Relaxed structures: Pnnm FeSe2(101) on I-42m Cu2ZnSiTe4(001)

1 cell of FeSe2(101) on 1 of Cu2ZnSiTe4(001), with [010] along [100]; the film is strained by +3.6% and −0.1% in the plane and −0.4% along its normal. The learned potential PET-MAD placed the film on the substrate, for up to three pairs of terminations. DFT then relaxed up to 6 Å on each side of the interface, with the rest of the substrate held and the rest of the film rigid, and the same atoms of each slab alone.

The interface (8 Cu, 16 Fe, 32 Se, 4 Si, 16 Te and 4 Zn atoms), relaxed in r2SCAN+rVV10:
80
Lattice="5.952 0 0 0 5.952 0 0 0 57.6" pbc="T T F"
Cu 2.96 0.035 6.556
Te 4.754 1.608 6.692
Te 1.218 4.357 6.692
Zn 2.974 2.969 8.194
Si 5.948 5.951 8.266
Te 1.46 1.437 9.794
Te 4.487 4.514 9.791
Cu 2.976 0 11.221
Cu 0 2.976 11.221
Te 4.416 1.536 12.646
Te 1.536 4.416 12.646
Zn 0 0 14.182
Si 2.976 2.976 14.182
Te 1.536 1.536 15.719
Te 4.416 4.416 15.719
Cu 2.976 0 17.144
Cu 0 2.976 17.144
Te 4.512 1.44 18.569
Te 1.44 4.512 18.569
Si 0 0 20.105
Zn 2.976 2.976 20.105
Te 1.44 1.44 21.641
Te 4.512 4.512 21.641
Cu 2.976 0 23.067
Cu 0 2.976 23.067
Te 4.465 1.509 24.51
Te 1.511 4.412 24.5
Si 2.982 2.947 26
Zn 5.93 5.886 26.148
Te 1.585 1.533 27.585
Te 4 4.647 27.584
Cu 0.156 3.494 28.13
Se 5.315 1.712 29.937
Se 0.825 4.731 30.003
Fe 1.529 0.907 30.585
Fe 4.63 3.861 30.575
Se 3.764 0.093 31.087
Se 2.392 3.064 31.073
Se 0.809 0.855 32.759
Se 5.34 3.825 32.76
Fe 4.561 0.011 33.355
Fe 1.592 2.993 33.351
Se 3.784 2.183 33.954
Se 2.366 5.161 33.955
Se 0.811 2.97 35.595
Se 5.34 5.941 35.594
Fe 4.563 2.159 36.196
Fe 1.586 5.136 36.2
Se 2.358 1.353 36.802
Se 3.783 4.326 36.802
Se 5.34 2.127 38.441
Se 0.811 5.108 38.442
Fe 1.586 1.322 39.047
Fe 4.563 4.297 39.043
Se 3.783 0.512 39.649
Se 2.358 3.491 39.649
Se 0.811 1.294 41.289
Se 5.34 4.265 41.288
Fe 4.563 0.483 41.891
Fe 1.586 3.46 41.895
Se 3.783 2.65 42.496
Se 2.358 5.629 42.496
Se 5.34 0.451 44.135
Se 0.811 3.432 44.136
Fe 4.563 2.621 44.738
Fe 1.586 5.598 44.742
Se 2.358 1.815 45.344
Se 3.783 4.788 45.343
Se 5.348 2.606 46.978
Se 0.795 5.583 46.978
Fe 1.582 1.798 47.587
Fe 4.559 4.775 47.585
Se 3.77 0.972 48.13
Se 2.372 3.949 48.13
Se 0.792 1.669 49.898
Se 5.346 4.644 49.9
Fe 4.457 0.898 50.253
Fe 1.685 3.873 50.254
Se 2.381 0.04 50.956
Se 3.757 3.014 50.957

The strained slab of Pnnm FeSe2(101) alone (16 Fe and 32 Se atoms), relaxed in r2SCAN+rVV10:
48
Lattice="5.952 0 0 0 5.952 0 0 0 34.56" pbc="T T F"
Se 5.357 1.821 6.801
Se 0.744 4.796 6.801
Fe 1.466 0.923 7.493
Fe 4.636 3.899 7.492
Se 3.744 0.146 7.839
Se 2.358 3.122 7.839
Se 0.77 0.862 9.607
Se 5.331 3.837 9.607
Fe 4.543 0.011 10.168
Fe 1.559 2.988 10.169
Se 3.751 2.182 10.764
Se 2.35 5.159 10.765
Se 0.787 2.969 12.405
Se 5.315 5.94 12.404
Fe 4.539 2.158 13.007
Fe 1.561 5.135 13.011
Se 2.333 1.352 13.612
Se 3.758 4.325 13.612
Se 5.315 2.126 15.251
Se 0.787 5.107 15.252
Fe 1.561 1.321 15.858
Fe 4.539 4.296 15.854
Se 3.758 0.511 16.459
Se 2.333 3.49 16.46
Se 0.787 1.293 18.099
Se 5.315 4.264 18.098
Fe 4.539 0.482 18.701
Fe 1.561 3.459 18.705
Se 3.758 2.649 19.306
Se 2.333 5.628 19.307
Se 5.315 0.45 20.946
Se 0.787 3.431 20.947
Fe 4.539 2.62 21.548
Fe 1.561 5.597 21.552
Se 2.333 1.814 22.154
Se 3.758 4.787 22.154
Se 5.323 2.605 23.788
Se 0.77 5.582 23.789
Fe 1.558 1.797 24.397
Fe 4.534 4.774 24.395
Se 3.745 0.971 24.94
Se 2.347 3.948 24.941
Se 0.768 1.668 26.709
Se 5.322 4.643 26.71
Fe 4.432 0.897 27.063
Fe 1.66 3.872 27.064
Se 2.357 0.039 27.766
Se 3.732 3.014 27.767
